Relaxed structures: InAs0.125P0.875/InP on GaP0.25Sb0.75(110)

Each layer is strained to the substrate's lattice, and an alloy is one quasirandom cell.

Bulk InAs0.125P0.875, strained in its (110) plane (2 As, 16 In and 14 P atoms), relaxed in r2SCAN+rVV10:
32
Lattice="8.4018 0 0 0 11.882 0 0 0 8.3266" pbc="T T T"
P 2.107 4.475 1.031
P 6.295 4.472 1.032
In 4.203 5.948 1.035
In 8.4 5.939 1.041
P 2.11 10.388 1.035
P 6.293 10.389 1.035
In 8.397 11.83 1.001
In 4.207 11.867 1.039
P 4.211 1.474 3.116
As 8.393 1.478 3.117
In 2.143 2.966 3.08
In 6.26 3.004 3.12
P 4.207 7.443 3.113
P 8.396 7.443 3.113
In 2.1 8.908 3.123
In 6.302 8.917 3.117
As 2.106 4.472 5.213
P 6.294 4.469 5.213
In 4.242 5.985 5.209
In 8.36 5.976 5.204
P 2.109 10.388 5.21
P 6.293 10.389 5.21
In 0 11.839 5.246
In 4.201 11.876 5.207
P 4.21 1.477 7.292
P 8.393 1.479 7.293
In 2.102 2.929 7.327
In 6.299 2.967 7.288
P 4.207 7.443 7.294
P 8.396 7.442 7.294
In 2.106 8.898 7.286
In 6.296 8.908 7.292

A superlattice of the two layers (4 As, 64 In and 60 P atoms), relaxed in r2SCAN:
128
Lattice="8.4018 0 0 0 11.882 0 0 0 33.1925" pbc="T T T"
P 2.108 4.478 1.023
P 6.294 4.476 1.04
In 8.4 5.939 1.049
In 4.202 5.952 1.037
P 2.11 10.389 1.039
P 6.292 10.388 1.026
In 8.399 11.833 0.991
In 4.205 11.871 1.039
P 4.211 1.475 3.117
As 8.393 1.479 3.111
In 2.143 2.966 3.072
In 6.26 3.005 3.123
P 4.208 7.447 3.116
P 8.395 7.447 3.118
In 2.1 8.909 3.127
In 6.301 8.921 3.117
As 2.105 4.472 5.207
P 6.294 4.471 5.215
In 4.241 5.986 5.21
In 8.359 5.976 5.205
P 2.109 10.391 5.212
P 6.293 10.392 5.211
In 0 11.842 5.243
In 4.201 11.878 5.207
P 4.209 1.479 7.292
P 8.393 1.48 7.293
In 2.102 2.93 7.324
In 6.299 2.967 7.289
P 4.207 7.444 7.295
P 8.395 7.444 7.295
In 2.106 8.899 7.286
In 6.295 8.909 7.291
In 8.397 11.832 9.33
P 2.107 4.475 9.357
P 6.295 4.474 9.358
In 4.203 5.949 9.361
In 8.4 5.94 9.367
P 2.109 10.39 9.361
P 6.293 10.391 9.361
In 4.207 11.868 9.364
P 4.211 1.476 11.442
In 2.143 2.969 11.409
In 6.26 3.006 11.446
P 4.207 7.445 11.44
P 8.396 7.444 11.438
In 2.1 8.909 11.448
In 6.302 8.918 11.443
As 8.394 1.479 11.45
As 2.107 4.476 13.544
P 6.294 4.474 13.537
In 4.242 5.99 13.538
In 8.36 5.978 13.528
P 2.11 10.39 13.536
P 6.293 10.39 13.537
In 4.201 11.876 13.53
In 0.001 11.839 13.58
P 4.21 1.477 15.613
P 8.392 1.479 15.63
In 6.3 2.966 15.608
P 4.208 7.446 15.629
P 8.395 7.447 15.616
In 2.104 8.903 15.613
In 6.298 8.916 15.625
In 2.102 2.927 15.655
P 2.1 4.46 17.696
P 6.302 4.46 17.68
In -0.001 5.933 17.679
In 4.202 5.929 17.685
P 2.1 10.404 17.684
P 6.302 10.405 17.696
In 4.203 11.87 17.688
In 8.4 11.871 17.698
P 0 1.493 19.761
P 4.2 1.492 19.753
In 2.1 2.962 19.763
In 6.302 2.961 19.752
P 0.001 7.43 19.75
P 4.2 7.43 19.752
In 2.101 8.902 19.751
In 6.301 8.899 19.755
P 2.101 4.463 21.827
P 6.301 4.462 21.82
In 0 5.932 21.821
In 4.201 5.932 21.822
P 2.101 10.402 21.82
P 6.301 10.401 21.821
In 0 11.871 21.823
In 4.201 11.872 21.821
P 0 1.492 23.889
P 4.201 1.491 23.888
In 2.1 2.961 23.891
In 6.301 2.961 23.888
P 0 7.433 23.888
P 4.201 7.433 23.888
In 2.101 8.902 23.888
In 6.301 8.902 23.889
P 2.101 4.463 25.956
P 6.301 4.462 25.956
In 0 5.933 25.957
In 4.201 5.933 25.956
P 2.101 10.403 25.956
P 6.301 10.403 25.956
In 0 11.872 25.954
In 4.201 11.873 25.957
P 0 1.493 28.018
P 4.201 1.491 28.025
In 2.1 2.961 28.021
In 6.302 2.962 28.024
P 0 7.432 28.026
P 4.201 7.432 28.024
In 2.101 8.903 28.025
In 6.301 8.902 28.024
P 2.1 4.461 30.088
P 6.302 4.459 30.095
In 0 5.931 30.093
In 4.201 5.928 30.089
P 2.1 10.403 30.093
P 6.302 10.404 30.091
In 0 11.875 30.084
In 4.201 11.874 30.094
P 0.001 1.493 32.149
P 4.2 1.492 32.165
In 2.101 2.964 32.157
In 6.301 2.963 32.167
P 0.001 7.429 32.164
P 4.2 7.431 32.152
In 2.103 8.899 32.159
In 6.299 8.895 32.153
